Relaxed point defects in BaPtAs (P213)

Each is one defect in a periodic cell, named by the atoms that it adds and removes. Nearby atoms may have rearranged, and its site needn't be the most stable one. Unless it was free, the lattice is the bulk crystal's, which may come from another functional.

One Ba vacancy (As16Ba15Pt16), relaxed in r2SCAN:
47
Lattice="6.7631 -6.7631 -6.7631 6.7631 6.7631 -6.7631 6.7631 6.7631 6.7631" pbc="T T T"
As 12.954 0.629 -9.613
Ba 9.266 -0.906 -9.256
Pt 14.58 2.38 -9.076
Pt 12.491 -0.988 -7.836
Pt 12.454 5.728 -7.751
Ba 11.034 2.503 -7.669
As 7.392 -2.85 -7.335
As 7.305 3.918 -7.287
As 14.054 3.945 -7.275
As 10.708 -0.512 -6.235
As 17.444 6.24 -6.221
As 10.676 6.191 -6.134
Ba 7.667 0.907 -5.826
Pt 9.144 -2.312 -5.71
Pt 9.122 4.365 -5.7
Pt 15.879 4.431 -5.729
Pt 11.194 1.034 -4.41
Pt 11.214 7.817 -4.383
Pt 17.892 7.827 -4.404
Ba 5.905 -2.59 -4.339
Ba 12.621 4.271 -4.26
Ba 5.895 4.416 -4.333
As 9.597 2.803 -3.883
As 6.185 0.503 -2.821
As 13.003 0.542 -2.845
As 13.014 7.291 -2.818
Ba 9.187 5.905 -2.59
Ba 9.233 -0.91 -2.452
Pt 14.59 2.359 -2.398
Ba 2.43 -0.869 -2.347
Pt 7.76 2.32 -2.34
Pt 14.56 9.116 -2.332
Pt 12.538 5.691 -1.035
Ba 4.173 2.424 -0.858
Ba 11.179 2.43 -0.869
Ba 11.074 9.233 -0.91
As 7.266 3.942 -0.578
As 10.705 6.185 0.503
Ba 7.67 0.937 0.904
Ba 7.7 7.667 0.907
Pt 9.083 4.423 0.997
Pt 11.186 7.76 2.32
Ba 5.853 4.311 2.47
As 2.809 2.809 2.809
As 9.566 2.88 2.834
As 9.643 9.597 2.803
Pt 5.717 5.717 5.717
